Relaxed structures: GaAs0.4375P0.5625/GaAs on GaAs0.4375P0.5625(001)

Each layer is strained to the substrate's lattice, and an alloy is one quasirandom cell.

A superlattice of the two layers (As33Ga48P15), relaxed in r2SCAN:
96
Lattice="7.8206 0 0 0 7.8206 0 0 0 33.8374" pbc="T T T"
Ga 7.779 0.002 0.712
Ga 3.908 3.925 0.738
Ga 3.95 7.807 0.696
Ga 0.003 3.911 0.754
P 1.963 3.92 2.105
P 5.859 3.918 2.081
As 1.961 7.813 2.098
P 5.857 7.812 2.08
Ga 5.828 1.956 3.408
Ga 5.862 5.863 3.442
Ga 1.998 1.997 3.475
Ga 1.955 5.826 3.509
P 3.937 1.962 4.82
As 7.8 1.96 4.838
P 3.932 5.859 4.819
P 7.795 5.858 4.821
Ga 3.961 3.913 6.168
Ga 7.767 3.963 6.221
Ga 3.954 7.818 6.161
Ga 7.774 7.765 6.213
As 1.97 3.927 7.582
P 5.847 3.926 7.579
As 1.97 7.803 7.582
P 5.848 7.804 7.579
Ga 5.86 1.962 8.901
Ga 5.816 5.857 8.95
Ga 1.955 1.954 8.993
Ga 2.008 5.865 9.043
As 3.936 1.963 10.386
As 7.791 1.964 10.386
P 3.939 5.857 10.386
As 7.796 5.858 10.385
Ga 7.808 3.914 11.844
Ga 3.926 3.961 11.796
Ga 3.965 7.769 11.759
Ga 7.763 7.819 11.809
P 1.972 3.929 13.155
P 5.85 3.926 13.177
As 1.97 7.806 13.155
P 5.847 7.804 13.179
Ga 2.014 2.001 14.518
Ga 5.809 1.958 14.493
Ga 5.863 5.862 14.549
Ga 1.957 5.824 14.573
P 3.918 1.965 15.905
As 7.816 1.963 15.883
P 3.915 5.856 15.906
P 7.815 5.856 15.905
Ga 3.909 7.818 17.241
Ga 3.922 3.913 17.259
Ga 7.811 3.948 17.289
Ga 0.003 7.781 17.272
As 1.964 3.917 18.704
As 5.859 3.917 18.723
As 1.964 7.813 18.701
As 5.858 7.814 18.7
Ga 5.865 1.95 20.144
Ga 1.956 1.955 20.138
Ga 1.966 5.865 20.152
Ga 5.856 5.871 20.157
As 0.002 1.953 21.583
As 3.909 1.953 21.586
As 0.002 5.867 21.585
As 3.909 5.867 21.603
Ga 0.002 0 23.029
Ga 3.909 0.004 23.035
Ga 0.001 3.91 23.027
Ga 3.91 3.906 23.033
As 1.954 0.001 24.472
As 5.867 0.001 24.472
As 1.954 3.909 24.472
As 5.867 3.909 24.472
Ga 1.955 1.954 25.913
Ga 5.866 1.955 25.914
Ga 1.955 5.867 25.912
Ga 5.866 5.866 25.913
As 0.001 1.953 27.353
As 3.909 1.953 27.355
As 0.001 5.867 27.355
As 3.909 5.867 27.355
Ga 3.911 0 28.801
Ga 7.82 0.002 28.799
Ga 0.004 3.908 28.791
Ga 3.906 3.91 28.793
As 1.954 0.003 30.243
As 5.867 0.003 30.246
As 1.953 3.908 30.241
As 5.867 3.908 30.222
Ga 1.956 1.956 31.691
Ga 5.864 1.969 31.68
Ga 1.947 5.865 31.679
Ga 5.874 5.853 31.67
As 3.915 1.966 33.128
As 7.815 1.967 33.126
As 3.915 5.855 33.101
As 7.816 5.855 33.126
